Relaxed structures from a DFT study of one Pt atom on free-standing monolayer 1H-MoSe2 with one Mo vacancy

They can include metastable forms and reference structures, such as a clean host or a free molecule. Learned potentials proposed many of the starting structures, and made any amorphous part.

A slab (Mo26PtSe54), relaxed in r2SCAN+rVV10:
81
Lattice="14.8664 8.5831 0 -14.8664 8.5831 0 0 0 17" pbc="T T F"
Se 13.001 7.516 6.642
Se -3.313 1.945 6.839
Se 9.812 7.606 6.794
Se -3.382 13.292 6.794
Se 0.019 13.339 6.839
Se 4.916 4.747 6.901
Se 8.199 4.743 6.852
Se -4.974 4.78 6.872
Se -1.661 4.808 6.885
Se 1.634 4.772 6.918
Se -9.925 7.626 6.918
Se -6.632 7.628 6.884
Se -3.328 7.636 6.872
Se -0.013 7.63 6.888
Se 3.282 7.623 6.884
Se 6.563 7.613 6.86
Se -8.306 10.482 6.901
Se -5 10.475 6.86
Se -1.677 10.479 6.851
Se 1.644 10.483 6.872
Se 4.941 10.48 6.872
Se 8.229 10.489 6.851
Se 3.326 13.338 6.885
Se 6.593 13.354 6.888
Se -0.051 1.903 7.043
Se 3.257 1.89 6.986
Se 1.615 16.184 7.043
Mo 11.489 8.562 8.39
Mo -1.715 14.266 8.39
Mo -6.617 5.72 8.54
Mo -3.325 5.741 8.539
Mo 6.579 5.717 8.532
Mo 9.871 5.709 8.471
Mo -4.978 8.586 8.533
Mo -1.676 8.592 8.529
Mo 1.637 8.59 8.54
Mo 4.939 8.577 8.533
Mo 8.219 8.573 8.504
Mo -6.634 11.437 8.532
Mo -3.341 11.428 8.504
Mo -0.03 11.435 8.509
Mo 3.301 11.43 8.539
Mo 6.595 11.433 8.529
Mo 9.88 11.437 8.509
Mo 4.942 2.863 8.586
Mo -1.737 2.956 8.578
Mo 1.623 2.95 8.642
Mo -0.015 5.744 8.568
Mo 3.287 5.738 8.564
Mo -11.508 8.527 8.642
Mo -8.262 8.576 8.564
Mo 1.684 14.198 8.578
Mo 4.958 14.295 8.568
Pt 0.521 0.31 8.826
Se 13.327 7.704 9.902
Se 9.914 7.618 10.122
Se 11.521 10.434 10.145
Se -3.32 13.374 10.122
Se -0.078 13.358 10.145
Se -4.971 4.75 10.186
Se -1.697 4.838 10.239
Se 4.951 4.786 10.219
Se 8.252 4.774 10.171
Se -6.599 7.621 10.207
Se -3.328 7.649 10.193
Se 6.598 7.625 10.186
Se -0.025 7.665 10.203
Se 3.292 7.655 10.207
Se -8.255 10.492 10.219
Se -4.972 10.499 10.186
Se -1.684 10.502 10.176
Se 1.62 10.5 10.186
Se 4.952 10.474 10.193
Se 8.245 10.471 10.176
Se 3.333 13.292 10.239
Se 6.618 13.327 10.203
Se 3.312 1.922 10.267
Se 1.65 4.858 10.264
Se -9.842 7.597 10.264
Se -0.055 2.118 10.357
Se 1.799 16.074 10.358

A slab (Mo26PtSe54), relaxed in r2SCAN+rVV10:
81
Lattice="14.8664 8.5831 0 -14.8664 8.5831 0 0 0 17" pbc="T T F"
Se -13.022 7.518 6.642
Se 3.292 1.947 6.839
Se -9.833 7.608 6.794
Se -0.04 13.341 6.839
Se 3.361 13.294 6.794
Se -8.22 4.745 6.851
Se -4.937 4.749 6.901
Se -1.655 4.774 6.918
Se 1.64 4.81 6.885
Se 4.953 4.782 6.872
Se 8.252 4.773 6.888
Se -6.584 7.615 6.86
Se -3.303 7.625 6.883
Se -0.008 7.632 6.888
Se 3.307 7.638 6.872
Se 6.61 7.63 6.883
Se 9.904 7.628 6.918
Se -8.25 10.491 6.851
Se -4.962 10.482 6.872
Se -1.665 10.485 6.872
Se 1.656 10.481 6.851
Se 4.979 10.477 6.86
Se 8.285 10.484 6.901
Se -3.347 13.34 6.885
Se -3.279 1.892 6.986
Se 0.03 1.905 7.043
Se -1.636 16.186 7.043
Mo -11.51 8.565 8.39
Mo 1.694 14.268 8.39
Mo -9.892 5.71 8.471
Mo -6.601 5.719 8.531
Mo 3.304 5.743 8.539
Mo 6.596 5.722 8.54
Mo -8.24 8.575 8.504
Mo -4.96 8.579 8.532
Mo -1.658 8.592 8.54
Mo 1.655 8.594 8.529
Mo 4.957 8.588 8.532
Mo -9.901 11.439 8.508
Mo -6.616 11.435 8.529
Mo -3.322 11.432 8.539
Mo 0.008 11.437 8.509
Mo 3.32 11.431 8.504
Mo 6.613 11.439 8.531
Mo -4.963 2.865 8.586
Mo -1.644 2.953 8.642
Mo 1.715 2.958 8.578
Mo -3.308 5.74 8.563
Mo -0.006 5.746 8.568
Mo 9.887 5.714 8.568
Mo 11.487 8.53 8.642
Mo 8.241 8.578 8.563
Mo -1.705 14.2 8.578
Pt -0.543 0.312 8.826
Se -13.348 7.706 9.902
Se -9.935 7.62 10.122
Se -11.542 10.436 10.144
Se 0.057 13.36 10.144
Se 3.299 13.376 10.122
Se -8.273 4.776 10.171
Se -4.972 4.788 10.219
Se 1.675 4.839 10.239
Se 4.95 4.753 10.186
Se -6.619 7.627 10.186
Se 6.578 7.623 10.206
Se -3.313 7.657 10.206
Se 0.004 7.667 10.203
Se 3.307 7.651 10.193
Se -8.266 10.473 10.175
Se -4.973 10.476 10.193
Se -1.641 10.502 10.186
Se 1.663 10.504 10.175
Se 4.951 10.501 10.185
Se 8.234 10.494 10.219
Se -6.639 13.328 10.203
Se -3.354 13.294 10.239
Se -3.333 1.924 10.267
Se -1.671 4.861 10.264
Se 9.821 7.599 10.263
Se 0.033 2.12 10.357
Se -1.82 16.076 10.358

A slab (Mo26Se54), relaxed in r2SCAN+rVV10:
80
Lattice="14.8664 8.5831 0 -14.8664 8.5831 0 0 0 17" pbc="T T F"
Se 13.058 7.548 6.716
Se 9.846 7.614 6.848
Se -3.358 13.317 6.848
Se -3.293 1.908 6.86
Se 4.919 4.746 6.899
Se -4.969 4.768 6.88
Se -1.669 4.795 6.897
Se 1.631 4.764 6.921
Se 8.212 4.751 6.869
Se -9.934 7.628 6.921
Se -6.627 7.622 6.888
Se -3.322 7.637 6.882
Se -0.017 7.635 6.885
Se 3.279 7.63 6.888
Se 6.57 7.614 6.876
Se -8.305 10.484 6.899
Se -4.995 10.48 6.876
Se -1.669 10.492 6.869
Se 1.636 10.493 6.879
Se 4.945 10.485 6.882
Se 8.244 10.489 6.869
Se 3.31 13.337 6.897
Se 6.595 13.348 6.885
Se -0.002 13.375 6.86
Se -0.027 1.877 6.979
Se 3.234 1.877 6.956
Se 1.604 16.218 6.979
Mo -1.646 2.881 8.545
Mo -6.62 5.711 8.545
Mo -3.332 5.737 8.545
Mo 6.581 5.71 8.542
Mo 9.872 5.709 8.507
Mo 11.55 8.549 8.468
Mo -4.976 8.582 8.542
Mo -1.668 8.593 8.539
Mo 1.628 8.592 8.545
Mo 4.936 8.58 8.542
Mo 8.222 8.58 8.524
Mo -6.639 11.441 8.542
Mo -3.333 11.428 8.524
Mo 3.294 11.426 8.545
Mo 6.6 11.439 8.539
Mo 9.906 11.432 8.526
Mo -0.021 11.46 8.526
Mo -1.696 14.325 8.468
Mo 1.664 14.314 8.545
Mo 4.918 2.849 8.576
Mo 1.599 2.878 8.618
Mo -0.021 5.744 8.56
Mo 3.291 5.736 8.557
Mo -11.583 8.542 8.618
Mo -8.261 8.58 8.557
Mo 4.956 14.29 8.56
Se 13.281 7.677 10.022
Se -4.966 4.75 10.198
Se -1.682 4.793 10.208
Se 1.637 4.821 10.229
Se 4.936 4.771 10.217
Se 8.241 4.768 10.194
Se -9.88 7.605 10.229
Se -6.61 7.618 10.208
Se -3.321 7.642 10.202
Se 3.283 7.647 10.208
Se 6.59 7.623 10.196
Se 9.898 7.624 10.152
Se -0.024 7.652 10.209
Se -8.275 10.487 10.217
Se -4.978 10.493 10.196
Se -1.67 10.507 10.189
Se 1.622 10.505 10.198
Se 4.95 10.483 10.202
Se 8.256 10.48 10.189
Se 11.573 10.452 10.164
Se 3.301 13.327 10.208
Se 6.607 13.334 10.21
Se -3.323 13.357 10.152
Se -0.037 13.394 10.164
Se 3.269 1.897 10.255
Se -0.022 2.011 10.284
Se 1.723 16.155 10.284
